Relaxed crystal structures

Pd3AuBi2Sb6 (R-3), relaxed in r2SCAN:
{"group": "R-3", "cell": {"a": 9.47, "c": 11.266}, "sites": [["Pd", "9d", 0.5, 0, 0.5], ["Au", "3b", 0, 0, 0.5], ["Bi", "6c", 0, 0, 0.1326], ["Sb", "18f", -0.0008, 0.2562, 0.6264]]}

Pd3Bi (Pmma), relaxed in r2SCAN:
{"group": "Pmma", "cell": {"a": 9.482, "b": 5.802, "c": 5.024}, "sites": [["Bi", "2a", 0, 0, 0], ["Bi", "2f", 0.25, 0.5, 0.3536], ["Pd", "2b", 0, 0.5, 0], ["Pd", "2e", 0.25, 0, 0.3558], ["Pd", "4h", 0, 0.2505, 0.5], ["Pd", "4k", 0.25, 0.2504, 0.8429]]}

Pd4Pt4Bi (I4/mmm), relaxed in r2SCAN:
{"group": "I4/mmm", "cell": {"a": 8.515, "c": 3.969}, "sites": [["Bi", "2a", 0, 0, 0], ["Pd", "8h", 0.3306, 0.3306, 0], ["Pt", "8i", 0.3378, 0, 0]]}

BiNiPd2Te3 (P3m1), relaxed in PBEsol:
{"group": "P3m1", "cell": {"a": 4.077, "c": 10.579}, "sites": [["Ni", "1a", 0, 0, 0], ["Te", "1b", "1/3", "2/3", 0.8889], ["Te", "1c", "2/3", "1/3", 0.1192], ["Pd", "1a", 0, 0, 0.2559], ["Bi", "1b", "1/3", "2/3", 0.3991], ["Pd", "1a", 0, 0, 0.5381], ["Te", "1c", "2/3", "1/3", 0.659]]}

Bi2NiPd4Te4 (P3m1), relaxed in r2SCAN:
{"group": "P3m1", "cell": {"a": 4.16, "c": 16.532}, "sites": [["Ni", "1a", 0, 0, 0], ["Te", "1b", "1/3", "2/3", 0.9294], ["Te", "1c", "2/3", "1/3", 0.0785], ["Pd", "1a", 0, 0, 0.1658], ["Bi", "1b", "1/3", "2/3", 0.2563], ["Pd", "1a", 0, 0, 0.344], ["Te", "1c", "2/3", "1/3", 0.4303], ["Pd", "1a", 0, 0, 0.5184], ["Bi", "1b", "1/3", "2/3", 0.6087], ["Pd", "1a", 0, 0, 0.6966], ["Te", "1c", "2/3", "1/3", 0.7722]]}

NiPd6Bi4Te4 (P3m1), relaxed in r2SCAN:
{"group": "P3m1", "cell": {"a": 4.184, "c": 22.318}, "sites": [["Ni", "1a", 0, 0, 0], ["Te", "1b", "1/3", "2/3", 0.9485], ["Te", "1c", "2/3", "1/3", 0.0591], ["Pd", "1a", 0, 0, 0.1221], ["Bi", "1b", "1/3", "2/3", 0.189], ["Pd", "1a", 0, 0, 0.2544], ["Bi", "1c", "2/3", "1/3", 0.3197], ["Pd", "1a", 0, 0, 0.3857], ["Te", "1b", "1/3", "2/3", 0.4504], ["Pd", "1a", 0, 0, 0.5135], ["Bi", "1c", "2/3", "1/3", 0.5787], ["Pd", "1a", 0, 0, 0.6449], ["Bi", "1b", "1/3", "2/3", 0.7123], ["Pd", "1a", 0, 0, 0.777], ["Te", "1c", "2/3", "1/3", 0.8327]]}

Bi4NiPd8Te6 (P3m1), relaxed in r2SCAN:
{"group": "P3m1", "cell": {"a": 4.197, "c": 27.898}, "sites": [["Ni", "1a", 0, 0, 0.0003], ["Te", "1b", "1/3", "2/3", 0.9592], ["Te", "1c", "2/3", "1/3", 0.0472], ["Pd", "1a", 0, 0, 0.0979], ["Bi", "1b", "1/3", "2/3", 0.151], ["Pd", "1a", 0, 0, 0.2025], ["Te", "1c", "2/3", "1/3", 0.2533], ["Pd", "1a", 0, 0, 0.305], ["Bi", "1b", "1/3", "2/3", 0.357], ["Pd", "1a", 0, 0, 0.4088], ["Te", "1c", "2/3", "1/3", 0.4597], ["Pd", "1a", 0, 0, 0.5113], ["Bi", "1b", "1/3", "2/3", 0.5633], ["Pd", "1a", 0, 0, 0.615], ["Te", "1c", "2/3", "1/3", 0.6659], ["Pd", "1a", 0, 0, 0.7173], ["Bi", "1b", "1/3", "2/3", 0.7701], ["Pd", "1a", 0, 0, 0.822], ["Te", "1c", "2/3", "1/3", 0.8657]]}

Bi5NiPd10Te7 (P3m1), relaxed in r2SCAN:
{"group": "P3m1", "cell": {"a": 4.208, "c": 33.54}, "sites": [["Ni", "1a", 0, 0, 0], ["Te", "1b", "1/3", "2/3", 0.9659], ["Te", "1c", "2/3", "1/3", 0.0389], ["Pd", "1a", 0, 0, 0.081], ["Bi", "1b", "1/3", "2/3", 0.1251], ["Pd", "1a", 0, 0, 0.1676], ["Te", "1c", "2/3", "1/3", 0.2098], ["Pd", "1a", 0, 0, 0.2527], ["Bi", "1b", "1/3", "2/3", 0.2958], ["Pd", "1a", 0, 0, 0.3386], ["Te", "1c", "2/3", "1/3", 0.3811], ["Pd", "1a", 0, 0, 0.4237], ["Bi", "1b", "1/3", "2/3", 0.4667], ["Pd", "1a", 0, 0, 0.5097], ["Te", "1c", "2/3", "1/3", 0.5521], ["Pd", "1a", 0, 0, 0.5947], ["Bi", "1b", "1/3", "2/3", 0.6378], ["Pd", "1a", 0, 0, 0.6807], ["Te", "1c", "2/3", "1/3", 0.723], ["Pd", "1a", 0, 0, 0.7655], ["Bi", "1b", "1/3", "2/3", 0.8094], ["Pd", "1a", 0, 0, 0.8524], ["Te", "1c", "2/3", "1/3", 0.8886]]}

Bi5NiPd10Te7 (Cm), relaxed in r2SCAN:
{"group": "Cm", "cell": {"a": 7.293, "b": 12.575, "c": 11.284, "beta": 90.55}, "sites": [["Bi", "2a", 0, 0, 0], ["Bi", "4b", 0.0128, 0.337, 0.4996], ["Bi", "4b", 0.0157, 0.3386, 0.998], ["Ni", "2a", 0.6797, 0, 0.126], ["Pd", "2a", 0.6788, 0, 0.8599], ["Pd", "2a", 0.686, 0, 0.3777], ["Pd", "4b", 0.1691, 0.1622, 0.6204], ["Pd", "4b", 0.1738, 0.1661, 0.8717], ["Pd", "4b", 0.1775, 0.1675, 0.3696], ["Pd", "4b", 0.1797, 0.1667, 0.1226], ["Te", "2a", 0.0181, 0, 0.4896], ["Te", "2a", 0.3431, 0, 0.7511], ["Te", "2a", 0.3692, 0, 0.2384], ["Te", "4b", 0.3374, 0.3303, 0.7481], ["Te", "4b", 0.3378, 0.3364, 0.2408]]}
